Relaxed structures: Pnma NiGe(101) on P4/mmm Ca3BN3(110)

3 cells of NiGe(101) on 2 of Ca3BN3(110), with [10-1] along [001]; the film is strained by +3.2% and −2.5% in the plane and +0.6% along its normal. The learned potential PET-MAD placed the film on the substrate, for up to three pairs of terminations. DFT then relaxed up to 6 Å on each side of the interface, with the rest of the substrate held and the rest of the film rigid, and the same atoms of each slab alone.

The interface (18 B, 54 Ca, 36 Ge, 54 N and 36 Ni atoms), relaxed in r2SCAN+rVV10:
198
Lattice="0 8.0988 0 -10.0255 0 0 0 0 48" pbc="T T F"
Ca -7.517 2.194 7.458
Ca -2.505 2.194 7.458
N -5.018 2.688 7.514
N -0.005 2.688 7.514
B -5.013 4.04 7.466
B 0 4.04 7.466
N -10.022 5.391 7.522
N -5.009 5.391 7.522
Ca -7.517 5.897 7.459
Ca -2.504 5.897 7.459
Ca -10.022 8.097 7.596
N -7.522 8.093 7.569
Ca -5.01 8.097 7.596
N -2.51 8.093 7.569
Ca -5.013 2.271 9.97
Ca 0 2.271 9.97
N -7.522 2.705 9.98
N -2.509 2.705 9.98
B -7.518 4.05 9.974
B -2.506 4.05 9.974
N -7.517 5.395 9.984
N -2.504 5.395 9.984
Ca -10.024 5.825 9.972
Ca -5.011 5.825 9.972
Ca -7.519 8.096 10.016
N -5.013 8.097 9.982
Ca -2.506 8.096 10.016
N 0 8.097 9.982
N -7.519 0 12.481
Ca -5.013 0 12.481
N -2.506 0 12.481
Ca 0 0 12.481
Ca -7.519 2.25 12.481
Ca -2.506 2.25 12.481
N -5.013 2.703 12.481
N 0 2.703 12.481
B -5.013 4.049 12.481
B 0 4.049 12.481
N -5.013 5.396 12.481
N 0 5.396 12.481
Ca -7.519 5.848 12.481
Ca -2.506 5.848 12.481
Ca -7.519 0 14.987
N -5.013 0 14.987
Ca -2.506 0 14.987
N 0 0 14.987
Ca -5.013 2.25 14.987
Ca 0 2.25 14.987
N -7.519 2.703 14.987
N -2.506 2.703 14.987
B -7.519 4.049 14.987
B -2.506 4.049 14.987
N -7.519 5.396 14.987
N -2.506 5.396 14.987
Ca -5.013 5.848 14.987
Ca 0 5.848 14.987
N -7.519 0 17.494
Ca -5.013 0 17.494
N -2.506 0 17.494
Ca 0 0 17.494
Ca -7.519 2.25 17.494
Ca -2.506 2.25 17.494
N -5.013 2.703 17.494
N 0 2.703 17.494
B -5.013 4.049 17.494
B 0 4.049 17.494
N -5.013 5.396 17.494
N 0 5.396 17.494
Ca -7.519 5.848 17.494
Ca -2.506 5.848 17.494
Ca -7.519 0 20
N -5.013 0 20
Ca -2.506 0 20
N 0 0 20
Ca -5.013 2.25 20
Ca 0 2.25 20
N -7.519 2.703 20
N -2.506 2.703 20
B -7.519 4.049 20
B -2.506 4.049 20
N -7.519 5.396 20
N -2.506 5.396 20
Ca -5.013 5.848 20
Ca 0 5.848 20
N -7.519 0 22.506
Ca -5.013 0 22.506
N -2.506 0 22.506
Ca 0 0 22.506
Ca -7.519 2.25 22.506
Ca -2.506 2.25 22.506
N -5.013 2.703 22.506
N 0 2.703 22.506
B -5.013 4.049 22.506
B 0 4.049 22.506
N -5.013 5.396 22.506
N 0 5.396 22.506
Ca -7.519 5.848 22.506
Ca -2.506 5.848 22.506
Ca -5.013 2.259 24.952
N -7.557 2.7 25.014
N -2.469 2.7 25.014
B -7.534 4.049 24.998
B -2.492 4.05 24.998
N -7.511 5.397 24.972
N -2.515 5.397 24.972
Ca -5.013 5.801 24.96
Ca 0 5.819 24.982
Ca -7.541 8.092 24.987
N -5.013 8.082 25.014
Ca -2.485 8.092 24.987
N 0 0.01 25.103
Ca 0 2.283 25.1
N -5.013 2.802 27.207
N 0 5.124 27.209
B -5.013 4.138 27.332
N -5.013 5.488 27.335
Ca -5.013 7.963 27.331
Ca 0 0.014 27.511
Ca -7.431 2.321 27.588
Ca -2.595 2.321 27.588
B 0 3.835 27.573
Ca -7.548 5.733 27.593
Ca -2.478 5.734 27.593
N -7.559 8.089 27.565
N -2.467 8.089 27.565
N -0.001 2.475 27.727
Ge -7.493 0.01 29.474
Ge -2.534 0.011 29.474
Ni -0.002 2.473 29.985
Ge -5.014 0.489 30.086
Ge -8.211 3.951 30.163
Ge -1.817 3.951 30.163
Ge -5.014 3.679 30.41
Ni -6.787 2.083 30.522
Ni -3.24 2.083 30.521
Ni -5.015 6.11 30.633
Ni -8.109 6.184 30.596
Ni -1.92 6.185 30.597
Ni -0.001 4.487 31.801
Ge -0.001 6.815 31.826
Ni -8.326 0.377 31.925
Ni -1.703 0.377 31.925
Ni -6.653 4.406 32.024
Ni -3.376 4.407 32.024
Ge -6.614 6.763 32.227
Ge -3.415 6.763 32.227
Ni -5.015 0.444 32.32
Ge -0.002 2.047 32.31
Ge -6.753 2.045 32.827
Ge -3.276 2.045 32.827
Ge -8.431 4.157 33.578
Ge -1.598 4.157 33.578
Ge -5.014 4.122 33.668
Ge -8.41 7.517 34.199
Ge -1.621 7.517 34.199
Ni -8.593 1.766 34.281
Ni -1.435 1.766 34.281
Ni -6.753 5.746 34.422
Ni -3.277 5.747 34.422
Ni -0.002 5.781 34.391
Ge -5.015 7.431 34.403
Ni -5.014 1.727 34.472
Ni -6.687 0.011 35.91
Ni -3.345 0.011 35.91
Ni -0.003 0.011 35.91
Ni -8.354 4.081 35.962
Ni -5.013 4.081 35.962
Ni -1.671 4.081 35.962
Ge -6.684 2.362 36.056
Ge -3.342 2.362 36.056
Ge -0.001 2.362 36.056
Ge -6.686 5.704 36.71
Ge -3.344 5.704 36.71
Ge -0.002 5.704 36.71
Ge -8.359 7.81 37.588
Ge -5.017 7.81 37.588
Ge -1.676 7.81 37.588
Ge -8.359 3.075 38.242
Ge -5.017 3.075 38.242
Ge -1.675 3.075 38.242
Ni -6.688 1.334 38.261
Ni -3.346 1.334 38.261
Ni -0.005 1.334 38.261
Ni -8.358 5.447 38.392
Ni -5.016 5.447 38.392
Ni -1.674 5.447 38.392
Ni -6.687 3.748 39.716
Ni -3.345 3.748 39.716
Ni -0.003 3.748 39.716
Ni -8.357 7.863 39.876
Ni -5.015 7.863 39.876
Ni -1.673 7.863 39.876
Ge -6.685 6.11 40.037
Ge -3.343 6.11 40.037
Ge -0.001 6.11 40.037
Ge -6.691 1.488 40.592
Ge -3.35 1.488 40.592
Ge -0.008 1.488 40.592

The strained slab of Pnma NiGe(101) alone (36 Ge and 36 Ni atoms), relaxed in r2SCAN+rVV10:
72
Lattice="0 8.0988 0 -10.0255 0 0 0 0 24" pbc="T T F"
Ge -8.358 0.278 6.57
Ge -5.016 0.278 6.57
Ge -1.675 0.278 6.57
Ge -8.357 3.73 7.095
Ge -5.015 3.73 7.095
Ge -1.673 3.73 7.095
Ni -6.686 1.986 7.291
Ni -3.344 1.986 7.291
Ni -0.003 1.986 7.291
Ni -8.357 6.092 7.452
Ni -5.015 6.092 7.452
Ni -1.673 6.092 7.452
Ni -6.686 4.415 8.765
Ni -3.344 4.415 8.765
Ni -0.002 4.415 8.765
Ni -8.357 0.422 8.924
Ni -5.015 0.422 8.924
Ni -1.673 0.422 8.924
Ge -6.686 6.781 8.895
Ge -3.344 6.781 8.895
Ge -0.002 6.781 8.895
Ge -6.685 2.056 9.566
Ge -3.344 2.056 9.566
Ge -0.002 2.056 9.566
Ge -8.357 4.159 10.444
Ge -5.015 4.159 10.444
Ge -1.673 4.159 10.444
Ge -8.357 7.487 11.112
Ge -5.016 7.487 11.112
Ge -1.674 7.487 11.112
Ni -8.356 1.746 11.247
Ni -5.014 1.746 11.247
Ni -1.672 1.746 11.247
Ni -6.686 5.773 11.223
Ni -3.344 5.773 11.223
Ni -0.002 5.773 11.223
Ni -6.687 8.09 12.742
Ni -3.345 8.09 12.742
Ni -0.004 8.09 12.742
Ni -8.355 4.061 12.793
Ni -5.013 4.061 12.793
Ni -1.671 4.061 12.793
Ge -6.684 2.343 12.887
Ge -3.343 2.343 12.887
Ge -0.001 2.343 12.887
Ge -6.686 5.684 13.542
Ge -3.344 5.684 13.542
Ge -0.003 5.684 13.542
Ge -8.36 7.79 14.419
Ge -5.018 7.79 14.419
Ge -1.676 7.79 14.419
Ni -6.688 1.315 15.092
Ni -3.346 1.315 15.092
Ni -0.005 1.315 15.092
Ge -8.359 3.055 15.074
Ge -5.017 3.055 15.074
Ge -1.676 3.055 15.074
Ni -8.358 5.428 15.223
Ni -5.016 5.428 15.223
Ni -1.674 5.428 15.223
Ni -6.687 3.728 16.548
Ni -3.345 3.728 16.548
Ni -0.003 3.728 16.548
Ni -8.357 7.843 16.707
Ni -5.015 7.843 16.707
Ni -1.673 7.843 16.707
Ge -6.685 6.09 16.869
Ge -3.344 6.09 16.869
Ge -0.002 6.09 16.869
Ge -6.692 1.469 17.424
Ge -3.35 1.469 17.424
Ge -0.008 1.469 17.424

The interface (18 B, 54 Ca, 36 Ge, 54 N and 36 Ni atoms), relaxed in r2SCAN+rVV10:
198
Lattice="0 8.0988 0 -10.0255 0 0 0 0 46.08" pbc="T T F"
Ca -7.517 2.194 6.726
Ca -2.505 2.194 6.726
B -5.013 4.04 6.734
B 0 4.04 6.734
Ca -7.517 5.897 6.727
Ca -2.504 5.897 6.727
N -5.018 2.688 6.782
N -0.005 2.688 6.782
N -10.022 5.391 6.79
N -5.009 5.391 6.79
N -7.522 8.093 6.837
N -2.51 8.093 6.837
Ca -10.022 8.097 6.864
Ca -5.01 8.097 6.864
Ca -5.013 2.271 9.238
Ca 0 2.271 9.238
N -7.522 2.705 9.248
N -2.509 2.705 9.248
B -7.518 4.05 9.242
B -2.506 4.05 9.242
Ca -10.024 5.825 9.24
Ca -5.011 5.825 9.24
N -5.013 8.097 9.25
N 0 8.097 9.25
N -7.517 5.395 9.252
N -2.504 5.395 9.252
Ca -7.519 8.096 9.284
Ca -2.506 8.096 9.284
N -7.519 0 11.749
Ca -5.013 0 11.749
N -2.506 0 11.749
Ca 0 0 11.749
Ca -7.519 2.25 11.749
Ca -2.506 2.25 11.749
N -5.013 2.703 11.749
N 0 2.703 11.749
B -5.013 4.049 11.749
B 0 4.049 11.749
N -5.013 5.396 11.749
N 0 5.396 11.749
Ca -7.519 5.848 11.749
Ca -2.506 5.848 11.749
Ca -7.519 0 14.255
N -5.013 0 14.255
Ca -2.506 0 14.255
N 0 0 14.255
Ca -5.013 2.25 14.255
Ca 0 2.25 14.255
N -7.519 2.703 14.255
N -2.506 2.703 14.255
B -7.519 4.049 14.255
B -2.506 4.049 14.255
N -7.519 5.396 14.255
N -2.506 5.396 14.255
Ca -5.013 5.848 14.255
Ca 0 5.848 14.255
N -7.519 0 16.762
Ca -5.013 0 16.762
N -2.506 0 16.762
Ca 0 0 16.762
Ca -7.519 2.25 16.762
Ca -2.506 2.25 16.762
N -5.013 2.703 16.762
N 0 2.703 16.762
B -5.013 4.049 16.762
B 0 4.049 16.762
N -5.013 5.396 16.762
N 0 5.396 16.762
Ca -7.519 5.848 16.762
Ca -2.506 5.848 16.762
Ca -7.519 0 19.268
N -5.013 0 19.268
Ca -2.506 0 19.268
N 0 0 19.268
Ca -5.013 2.25 19.268
Ca 0 2.25 19.268
N -7.519 2.703 19.268
N -2.506 2.703 19.268
B -7.519 4.049 19.268
B -2.506 4.049 19.268
N -7.519 5.396 19.268
N -2.506 5.396 19.268
Ca -5.013 5.848 19.268
Ca 0 5.848 19.268
N -7.519 0 21.774
Ca -5.013 0 21.774
N -2.506 0 21.774
Ca 0 0 21.774
Ca -7.519 2.25 21.774
Ca -2.506 2.25 21.774
N -5.013 2.703 21.774
N 0 2.703 21.774
B -5.013 4.049 21.774
B 0 4.049 21.774
N -5.013 5.396 21.774
N 0 5.396 21.774
Ca -7.519 5.848 21.774
Ca -2.506 5.848 21.774
N -2.507 2.791 24.146
Ca -7.52 0.036 24.158
Ca -9.999 2.341 24.22
Ca -5.04 2.34 24.221
N -7.52 2.764 24.185
B -2.507 4.139 24.219
Ca -2.507 0.044 24.279
B -7.52 4.114 24.266
N -7.519 5.465 24.302
N -2.507 5.485 24.289
N -9.978 0.062 24.38
N -5.062 0.062 24.381
Ca -10.01 5.878 24.359
Ca -5.03 5.878 24.361
N -10.015 3.022 26.428
N -5.026 3.016 26.43
Ca -2.505 2.551 26.629
B -4.995 4.337 26.693
B -0.02 4.344 26.691
N -4.96 5.69 26.745
N -0.054 5.696 26.742
Ca -4.906 0.165 26.817
Ca -0.108 0.159 26.816
N -2.508 0.264 26.942
Ca -7.523 2.522 26.873
Ca -2.508 6.031 26.942
Ca -7.52 6.127 27.138
N -7.525 0.326 27.675
Ni -2.511 0.438 28.936
Ni -8.784 0.499 29.219
Ni -6.268 0.498 29.218
Ge -9.259 2.813 29.37
Ge -5.794 2.813 29.371
Ge -2.515 2.757 29.429
Ni -7.526 4.45 29.414
Ni -4.103 4.501 29.387
Ni -0.926 4.499 29.388
Ge -9.124 6.139 29.857
Ge -5.929 6.14 29.86
Ge -2.513 6.239 29.898
Ge -4.264 0.172 30.578
Ge -0.761 0.172 30.579
Ge -7.526 0.05 31.06
Ni -2.514 1.716 31.543
Ge -7.527 3.426 31.53
Ge -4.173 3.495 31.51
Ge -0.854 3.494 31.51
Ni -9.229 1.75 31.627
Ni -5.823 1.75 31.626
Ni -4.23 5.879 31.59
Ni -0.795 5.878 31.591
Ni -7.528 5.795 31.725
Ni -4.156 0.119 33.03
Ni -0.872 0.119 33.031
Ni -9.191 4.143 33.125
Ni -5.863 4.143 33.125
Ni -2.514 4.152 33.129
Ge -2.513 6.497 33.203
Ni -7.526 0.129 33.293
Ge -9.229 6.503 33.278
Ge -5.824 6.503 33.277
Ge -9.23 1.732 33.925
Ge -5.822 1.733 33.925
Ge -2.514 1.721 33.877
Ge -7.527 3.847 34.778
Ge -4.185 3.847 34.778
Ge -0.843 3.847 34.778
Ni -9.197 5.47 35.517
Ni -5.855 5.47 35.517
Ni -2.513 5.47 35.517
Ge -7.527 7.197 35.459
Ge -4.185 7.197 35.459
Ge -0.843 7.197 35.459
Ni -7.526 1.444 35.575
Ni -4.184 1.444 35.575
Ni -0.843 1.444 35.575
Ni -7.524 3.732 37.062
Ni -4.182 3.732 37.062
Ni -0.84 3.732 37.062
Ni -9.198 7.759 37.069
Ni -5.856 7.759 37.069
Ni -2.514 7.759 37.069
Ge -9.195 2.044 37.231
Ge -5.853 2.044 37.231
Ge -2.511 2.044 37.231
Ge -9.194 5.386 37.832
Ge -5.852 5.386 37.832
Ge -2.51 5.386 37.832
Ge -7.527 7.421 38.933
Ge -4.186 7.421 38.933
Ge -0.844 7.421 38.933
Ni -9.2 1.032 39.305
Ni -5.858 1.032 39.305
Ni -2.517 1.032 39.305
Ni -7.522 5.068 39.343
Ni -4.18 5.068 39.343
Ni -0.838 5.068 39.343
Ge -7.526 2.735 39.465
Ge -4.184 2.735 39.465
Ge -0.843 2.735 39.465

The strained slab of Pnma NiGe(101) alone (36 Ge and 36 Ni atoms), relaxed in r2SCAN+rVV10:
72
Lattice="0 8.0988 0 -10.0255 0 0 0 0 24" pbc="T T F"
Ge -9.198 2.878 6.899
Ge -5.857 2.877 6.899
Ge -2.515 2.878 6.899
Ni -9.198 0.554 7.002
Ni -5.857 0.554 7.002
Ni -2.515 0.554 7.002
Ni -7.527 4.584 7.024
Ni -4.187 4.584 7.024
Ni -0.844 4.584 7.024
Ge -9.198 6.292 7.402
Ge -5.857 6.292 7.402
Ge -2.515 6.291 7.402
Ge -7.528 0.204 8.489
Ge -4.186 0.204 8.488
Ge -0.844 0.204 8.488
Ge -7.528 3.569 9.099
Ge -4.186 3.569 9.099
Ge -0.844 3.569 9.099
Ni -9.199 1.883 9.285
Ni -5.857 1.883 9.285
Ni -2.514 1.883 9.285
Ni -7.528 5.936 9.278
Ni -4.186 5.936 9.278
Ni -0.844 5.936 9.278
Ni -7.528 0.193 10.825
Ni -4.186 0.193 10.825
Ni -0.844 0.193 10.825
Ni -9.199 4.213 10.771
Ni -5.857 4.213 10.771
Ni -2.515 4.213 10.771
Ge -9.199 6.56 10.892
Ge -5.857 6.56 10.892
Ge -2.515 6.56 10.892
Ge -9.199 1.812 11.567
Ge -5.856 1.812 11.567
Ge -2.515 1.812 11.567
Ge -7.528 3.91 12.427
Ge -4.186 3.91 12.427
Ge -0.844 3.91 12.427
Ge -7.528 7.261 13.108
Ge -4.186 7.261 13.108
Ge -0.845 7.261 13.108
Ni -7.527 1.507 13.225
Ni -4.186 1.507 13.225
Ni -0.844 1.507 13.225
Ni -9.198 5.533 13.167
Ni -5.856 5.533 13.167
Ni -2.514 5.533 13.167
Ni -7.525 3.795 14.712
Ni -4.183 3.795 14.712
Ni -0.841 3.795 14.712
Ni -9.199 7.822 14.719
Ni -5.857 7.822 14.719
Ni -2.516 7.822 14.719
Ge -9.196 2.107 14.881
Ge -5.854 2.107 14.881
Ge -2.512 2.107 14.881
Ge -9.195 5.449 15.481
Ge -5.853 5.449 15.481
Ge -2.511 5.449 15.481
Ge -7.529 7.485 16.583
Ge -4.187 7.485 16.583
Ge -0.845 7.485 16.583
Ni -9.202 1.095 16.955
Ni -5.86 1.095 16.955
Ni -2.518 1.095 16.955
Ni -7.523 5.131 16.992
Ni -4.181 5.131 16.992
Ni -0.839 5.131 16.992
Ge -7.528 2.798 17.115
Ge -4.186 2.798 17.115
Ge -0.844 2.798 17.115
